Relaxed structures from a DFT study of a free-standing 0.78 nm thick (111) film of RuAl (Pm-3m); 9 atomic layers, both faces Al-terminated, with 6.5 Cl atoms/nm² adsorbed in an ordered layer on the top face

They can include metastable forms, forms that only their symmetry keeps from distorting, and reference structures, such as a clean host or a free molecule. Many lattices were held, and may come from another functional.

A film (5 Al, 1 Cl and 4 Ru atoms), relaxed in PBEsol:
10
Lattice="4.2186 0 0 2.1093 3.6534 0 0 0 21.9" pbc="T T F"
Al 2.128 1.222 7.629
Ru 4.234 2.441 8.327
Al 0.015 0.006 9.242
Ru 2.123 1.224 10.095
Al 4.231 2.442 10.921
Ru 0.013 0.007 11.79
Al 2.126 1.226 12.628
Ru 4.235 2.444 13.469
Al 0.024 0.01 14.283
Cl 6.272 3.638 16.387

A film (5 Al, 1 Cl and 4 Ru atoms), relaxed in PBEsol:
10
Lattice="4.2186 0 0 2.1093 3.6534 0 0 0 21.9" pbc="T T F"
Al 2.108 1.157 7.619
Ru 4.219 2.372 8.316
Al 2.107 3.59 9.217
Ru 2.103 1.154 10.075
Al 4.214 2.37 10.914
Ru 2.099 3.589 11.757
Al 2.094 1.154 12.616
Ru 4.248 2.345 13.556
Al 2.097 3.585 14.234
Cl 3.451 2.783 15.855

A film (5 Al, 1 Cl and 4 Ru atoms), relaxed in r2SCAN:
10
Lattice="4.2186 0 0 2.1093 3.6534 0 0 0 21.9" pbc="T T F"
Al 2.205 1.166 7.645
Ru 4.314 2.386 8.288
Al 2.205 3.602 9.243
Ru 2.205 1.163 10.084
Al 4.314 2.383 10.923
Ru 2.205 3.594 11.787
Al 2.205 1.149 12.622
Ru 4.314 2.413 13.599
Al 2.205 3.592 14.258
Cl 4.314 1.432 15.927
